Relaxed structures: P63/mmc MoS2(0001) on P4/nmm CaHBr(001)

5 cells of MoS2(0001) on 3 of CaHBr(001), with [1-100] along [110]; the film is strained by +2.6% and −1.2% in the plane and +0.2% along its normal. The learned potential PET-MAD placed the film on the substrate, for up to three pairs of terminations. DFT then relaxed up to 6 Å on each side of the interface, with the rest of the substrate held and the rest of the film rigid, and the same atoms of each slab alone.

The interface (18 Br, 18 Ca, 18 H, 20 Mo and 40 S atoms), relaxed in r2SCAN+rVV10:
114
Lattice="3.8405 3.8405 0 -7.681 3.8405 0 0 0 60.48" pbc="T T F"
Br -5.762 3.845 7.266
Br -1.922 3.845 7.266
Br 1.919 3.845 7.266
Ca -3.842 1.923 8.622
Ca -0.001 1.923 8.622
Ca -3.842 5.763 8.622
H -0.001 0.002 9.91
H -1.927 1.922 9.909
H 1.914 1.922 9.909
H -3.841 3.843 9.91
H -0.001 3.843 9.91
H -1.927 5.762 9.909
Ca -5.767 3.843 11.203
Ca -1.926 3.843 11.203
Ca 1.914 3.843 11.203
Br -3.841 1.92 12.503
Br 0 1.92 12.503
Br -3.841 5.761 12.503
Br -5.761 3.841 15.174
Br -1.92 3.841 15.174
Br 1.92 3.841 15.174
Ca -3.841 1.92 16.486
Ca 0 1.92 16.486
Ca -3.841 5.761 16.486
H 0 0 17.779
H -1.92 1.92 17.779
H 1.92 1.92 17.779
H -3.841 3.841 17.779
H 0 3.841 17.779
H -1.92 5.761 17.779
Ca -5.761 3.841 19.071
Ca -1.92 3.841 19.071
Ca 1.92 3.841 19.071
Br -3.841 1.92 20.383
Br 0 1.92 20.383
Br -3.841 5.761 20.383
Br -5.761 3.841 23.054
Br -1.92 3.841 23.054
Br 1.92 3.841 23.054
Ca -0.001 1.92 24.359
Ca -3.842 5.76 24.358
Ca -0.001 5.76 24.359
H -1.921 1.92 25.647
H 1.919 1.919 25.646
H -3.842 3.839 25.646
H -0.001 3.84 25.647
H 3.839 3.838 25.648
H -1.923 5.759 25.648
Ca -5.764 3.838 26.927
Ca -1.921 3.839 26.927
Ca 1.919 3.839 26.927
Br -3.837 1.923 28.261
Br 0.002 1.922 28.261
Br -3.853 5.748 28.263
S -1.402 1.356 31.614
S 1.68 2.128 31.616
S -3.702 3.667 31.615
S -0.633 4.426 31.614
S -2.926 6.743 31.619
Mo -3.183 1.88 33.159
Mo -0.109 2.646 33.159
Mo 2.966 3.417 33.163
Mo -5.482 4.187 33.166
Mo -2.412 4.954 33.163
S -1.399 1.36 34.708
S 1.675 2.13 34.711
S -3.699 3.663 34.711
S -0.629 4.43 34.708
S -2.932 6.737 34.713
S -3.16 1.894 37.819
S -0.088 2.663 37.819
S 2.985 3.431 37.819
S -5.465 4.199 37.819
S -2.392 4.967 37.819
Mo -1.377 1.373 39.37
Mo 1.696 2.141 39.37
Mo -3.681 3.678 39.37
Mo -0.609 4.446 39.37
Mo -2.913 6.75 39.37
S -3.162 1.893 40.922
S -0.089 2.662 40.922
S 2.983 3.43 40.922
S -5.466 4.198 40.922
S -2.394 4.966 40.922
S -1.374 1.376 44.033
S 1.699 2.144 44.033
S -3.678 3.68 44.033
S -0.606 4.448 44.033
S -2.91 6.753 44.033
Mo -3.157 1.897 45.583
Mo -0.085 2.665 45.583
Mo 2.988 3.433 45.583
Mo -5.461 4.201 45.583
Mo -2.389 4.969 45.583
S -1.373 1.376 47.133
S 1.7 2.144 47.133
S -3.677 3.68 47.133
S -0.605 4.448 47.133
S -2.909 6.753 47.133
S -3.167 1.893 50.18
S -0.094 2.662 50.18
S 2.978 3.43 50.18
S -5.471 4.198 50.18
S -2.398 4.966 50.18
Mo -1.383 1.371 51.73
Mo 1.69 2.139 51.73
Mo -3.687 3.675 51.73
Mo -0.614 4.443 51.73
Mo -2.919 6.748 51.73
S -3.167 1.891 53.281
S -0.094 2.659 53.281
S 2.978 3.428 53.281
S -5.471 4.196 53.281
S -2.398 4.964 53.281

The strained slab of P63/mmc MoS2(0001) alone (20 Mo and 40 S atoms), relaxed in r2SCAN+rVV10:
60
Lattice="3.8405 3.8405 0 -7.681 3.8405 0 0 0 35.84" pbc="T T F"
S -1.391 1.356 7.116
S 1.681 2.124 7.116
S -3.695 3.66 7.116
S -0.623 4.428 7.116
S -2.927 6.732 7.116
Mo -3.176 1.875 8.665
Mo -0.104 2.643 8.665
Mo 2.969 3.411 8.665
Mo -5.48 4.179 8.665
Mo -2.408 4.947 8.666
S -1.392 1.356 10.215
S 1.68 2.124 10.215
S -3.698 3.66 10.215
S -0.625 4.428 10.215
S -2.928 6.734 10.215
S -3.184 1.868 13.262
S -0.111 2.636 13.262
S 2.961 3.404 13.262
S -5.488 4.172 13.262
S -2.416 4.94 13.262
Mo -1.4 1.347 14.813
Mo 1.672 2.115 14.813
Mo -3.705 3.651 14.813
Mo -0.632 4.419 14.813
Mo -2.937 6.723 14.813
S -3.185 1.867 16.365
S -0.113 2.635 16.365
S 2.96 3.403 16.365
S -5.489 4.171 16.365
S -2.417 4.939 16.365
S -1.397 1.349 19.476
S 1.675 2.117 19.476
S -3.701 3.654 19.476
S -0.629 4.422 19.476
S -2.933 6.726 19.476
Mo -3.181 1.87 21.026
Mo -0.108 2.638 21.026
Mo 2.964 3.406 21.026
Mo -5.485 4.175 21.026
Mo -2.412 4.943 21.026
S -1.396 1.349 22.576
S 1.676 2.117 22.576
S -3.701 3.653 22.576
S -0.628 4.421 22.576
S -2.933 6.726 22.576
S -3.19 1.867 25.623
S -0.118 2.635 25.623
S 2.955 3.403 25.623
S -5.494 4.171 25.623
S -2.422 4.939 25.623
Mo -1.406 1.344 27.174
Mo 1.667 2.112 27.174
Mo -3.71 3.648 27.174
Mo -0.638 4.417 27.174
Mo -2.942 6.721 27.174
S -3.19 1.865 28.724
S -0.118 2.633 28.724
S 2.955 3.401 28.724
S -5.494 4.169 28.724
S -2.422 4.937 28.724
